Relaxed structures: Fm-3m TaN(100) on Pm-3m ThTe(110)

9 cells of TaN(100) on 4 of ThTe(110), with [01-2] along [1-12]; the film is strained by +1.4% and −4.4% in the plane and +1.0% along its normal. The learned potential PET-MAD placed the film on the substrate, for up to three pairs of terminations. DFT then relaxed up to 6 Å on each side of the interface, with the rest of the substrate held and the rest of the film rigid, and the same atoms of each slab alone.

The interface (54 N, 54 Ta, 20 Te and 20 Th atoms), relaxed in r2SCAN+rVV10:
148
Lattice="7.704 5.4475 0 -7.704 5.4475 0 0 0 38.4" pbc="T T F"
Te -1.936 2.73 6.541
Te 1.916 2.73 6.541
Te -1.936 8.178 6.541
Te 1.916 8.178 6.541
Th -3.866 5.456 6.879
Th -0.014 5.456 6.879
Th 3.838 5.456 6.879
Th 7.69 5.456 6.879
Th -3.857 2.727 9.358
Th -0.005 2.727 9.358
Th 3.847 2.727 9.358
Te -5.784 5.449 9.415
Te -1.932 5.449 9.415
Te 1.92 5.449 9.415
Te 5.772 5.449 9.415
Th -0.005 8.175 9.358
Th 0 0 12.094
Te -1.926 2.724 12.094
Te 1.926 2.724 12.094
Th -3.852 5.447 12.094
Th 0 5.448 12.094
Th 3.852 5.447 12.094
Te -1.926 8.171 12.094
Te 1.926 8.171 12.094
Th -3.844 2.721 14.815
Th 0.005 2.706 14.81
Th 3.843 2.72 14.817
Te -1.92 5.437 14.774
Te 1.926 5.438 14.764
Te -5.775 5.459 14.833
Te 5.756 5.452 14.812
Th 0.001 8.19 14.803
Te -1.903 2.732 17.434
Te -1.942 8.151 17.375
Te 1.96 8.18 17.39
Te 1.922 2.741 17.495
Th 0.036 5.531 17.558
Th 3.973 5.492 17.864
Th -0.031 10.744 17.936
Th -3.845 5.466 18.029
N 0.361 5.993 19.754
N 2.998 4.334 20.28
N 4.529 6.663 20.266
N -1.251 3.599 20.449
N -0.307 10.212 20.408
Ta 5.252 4.666 20.497
N -3.792 5.492 20.454
N -2.085 7.891 20.528
N 2.199 8.468 20.516
Ta -0.987 1.505 20.646
N 1.312 1.863 20.647
Ta 2.325 6.334 20.633
Ta -3.351 3.221 20.69
Ta 0.835 3.985 20.709
Ta -5.93 5.164 20.718
Ta -1.591 5.739 20.669
Ta -4.215 7.806 20.696
Ta 0.062 8 20.711
Ta 3.085 4.277 22.629
Ta 4.777 6.61 22.624
Ta 1.317 1.705 22.742
Ta -1.232 3.775 22.717
Ta -3.931 5.449 22.671
Ta -2.174 7.908 22.709
Ta 2.125 8.565 22.722
Ta -0.475 10.328 22.66
Ta 0.406 6.015 22.756
N 2.616 6.393 22.834
N -0.806 1.585 22.906
N -3.398 3.33 22.867
N 0.96 3.869 22.887
N -1.8 5.836 22.942
N -4.288 7.565 22.935
N -0.018 8.197 22.885
N -6.056 5.113 23.012
N 5.161 4.533 23.095
N 4.758 6.666 24.846
N -1.22 3.623 24.907
N 3.044 4.23 24.865
N -3.815 5.438 24.899
N 0.484 6.057 24.935
N -2.089 7.862 24.948
N 2.196 8.448 24.926
N -0.382 10.281 24.904
N 1.331 1.804 24.967
Ta -0.808 1.497 25.243
Ta -3.354 3.314 25.238
Ta 0.928 3.928 25.242
Ta -1.664 5.738 25.242
Ta 2.65 6.338 25.24
Ta -4.223 7.566 25.25
Ta 5.186 4.539 25.253
Ta -5.929 5.119 25.267
Ta 0.055 8.167 25.252
Ta 1.011 1.979 27.218
Ta -1.557 3.795 27.218
Ta 2.723 4.4 27.218
Ta 7.003 5.005 27.218
Ta -4.125 5.61 27.218
Ta 0.155 6.216 27.218
Ta 4.435 6.821 27.218
Ta -2.413 8.031 27.218
Ta 1.867 8.637 27.218
N -1.134 1.678 27.456
N 3.146 2.283 27.456
N -3.702 3.494 27.456
N 0.578 4.099 27.456
N 4.858 4.705 27.456
N -6.27 5.31 27.456
N -1.99 5.915 27.456
N 2.29 6.52 27.456
N -0.278 8.336 27.456
N 1.05 1.953 29.453
N -1.518 3.769 29.453
N 2.762 4.374 29.453
N 7.042 4.98 29.453
N -4.086 5.585 29.453
N 0.194 6.19 29.453
N 4.474 6.795 29.453
N -2.374 8.006 29.453
N 1.906 8.611 29.453
Ta -1.092 1.653 29.713
Ta 3.188 2.258 29.713
Ta -3.66 3.469 29.713
Ta 0.62 4.074 29.713
Ta 4.9 4.679 29.713
Ta -6.228 5.285 29.713
Ta -1.948 5.89 29.713
Ta 2.332 6.495 29.713
Ta -0.236 8.311 29.713
Ta 1.005 1.983 31.649
Ta -1.563 3.799 31.649
Ta 2.717 4.404 31.649
Ta 6.997 5.009 31.649
Ta -4.131 5.615 31.649
Ta 0.149 6.22 31.649
Ta 4.429 6.825 31.649
Ta -2.419 8.036 31.649
Ta 1.861 8.641 31.649
N -1.134 1.679 32.019
N 3.146 2.285 32.019
N -3.702 3.495 32.019
N 0.578 4.101 32.019
N 4.858 4.706 32.019
N -6.27 5.311 32.019
N -1.99 5.916 32.019
N 2.29 6.522 32.019
N -0.278 8.338 32.019

The strained slab of Fm-3m TaN(100) alone (54 N and 54 Ta atoms), relaxed in r2SCAN+rVV10:
108
Lattice="7.704 5.4475 0 -7.704 5.4475 0 0 0 25.6" pbc="T T F"
N -3.597 5.257 6.908
N 0.667 5.866 6.918
N 2.386 8.288 6.917
N 1.55 1.642 7.012
N -1.048 3.432 6.986
N 3.236 4.037 7.026
N 4.957 6.479 7.003
N -1.881 7.695 6.957
N -0.175 10.094 6.981
Ta -0.588 1.321 7.398
Ta -3.195 3.155 7.367
Ta 1.084 3.771 7.386
Ta 5.386 4.351 7.395
Ta -5.72 4.941 7.377
Ta -1.466 5.568 7.378
Ta 2.796 6.191 7.387
Ta -4.006 7.351 7.382
Ta 0.263 7.97 7.361
Ta 1.432 1.593 9.332
Ta -1.046 3.526 9.322
Ta 3.248 4.147 9.341
Ta -3.641 5.298 9.312
Ta 0.61 5.85 9.314
Ta 4.862 6.419 9.329
Ta -1.963 7.671 9.306
Ta 2.355 8.324 9.293
Ta -0.192 10.2 9.327
N -3.189 3.139 9.5
N 1.125 3.732 9.531
N -4.126 7.439 9.522
N 0.194 8.023 9.492
N -0.732 1.405 9.551
N 5.408 4.329 9.556
N -5.758 4.96 9.559
N -1.521 5.601 9.573
N 2.715 6.231 9.565
N 1.529 1.621 11.53
N -1.034 3.451 11.522
N 3.251 4.053 11.535
N -3.599 5.26 11.504
N 0.674 5.864 11.507
N 4.953 6.464 11.529
N -1.893 7.676 11.513
N 2.386 8.291 11.499
N -0.17 10.105 11.524
Ta -3.164 3.136 11.849
Ta -4.026 7.372 11.85
Ta 0.26 7.979 11.846
Ta -0.608 1.326 11.855
Ta 1.118 3.74 11.853
Ta 5.406 4.341 11.858
Ta -5.721 4.952 11.86
Ta -1.448 5.566 11.861
Ta 2.819 6.174 11.858
Ta 1.209 1.822 13.814
Ta -1.359 3.638 13.814
Ta 2.921 4.243 13.814
Ta -3.927 5.454 13.814
Ta 0.353 6.059 13.814
Ta 4.633 6.665 13.814
Ta -2.215 7.875 13.814
Ta 2.065 8.48 13.814
Ta -0.503 10.296 13.814
N -0.936 1.522 14.053
N -3.504 3.338 14.053
N 0.776 3.943 14.053
N 5.056 4.548 14.053
N -6.072 5.153 14.053
N -1.792 5.759 14.053
N 2.488 6.364 14.053
N -4.36 7.574 14.053
N -0.08 8.18 14.053
N 1.248 1.797 16.049
N -1.319 3.612 16.049
N 2.96 4.218 16.049
N -3.888 5.428 16.049
N 0.393 6.034 16.049
N 4.673 6.639 16.049
N -2.175 7.849 16.049
N 2.104 8.455 16.049
N -0.463 10.271 16.049
Ta -0.893 1.496 16.31
Ta -3.461 3.312 16.31
Ta 0.819 3.918 16.31
Ta 5.099 4.523 16.31
Ta -6.029 5.128 16.31
Ta -1.749 5.734 16.31
Ta 2.531 6.339 16.31
Ta -4.317 7.549 16.31
Ta -0.037 8.155 16.31
Ta 1.204 1.826 18.246
Ta -1.365 3.642 18.246
Ta 2.915 4.247 18.246
Ta -3.932 5.458 18.246
Ta 0.348 6.063 18.246
Ta 4.628 6.669 18.246
Ta -2.22 7.879 18.246
Ta 2.06 8.485 18.246
Ta -0.508 10.3 18.246
N -0.936 1.523 18.615
N -3.504 3.339 18.615
N 0.776 3.944 18.615
N 5.056 4.549 18.615
N -6.072 5.155 18.615
N -1.792 5.76 18.615
N 2.488 6.365 18.615
N -4.36 7.576 18.615
N -0.08 8.181 18.615
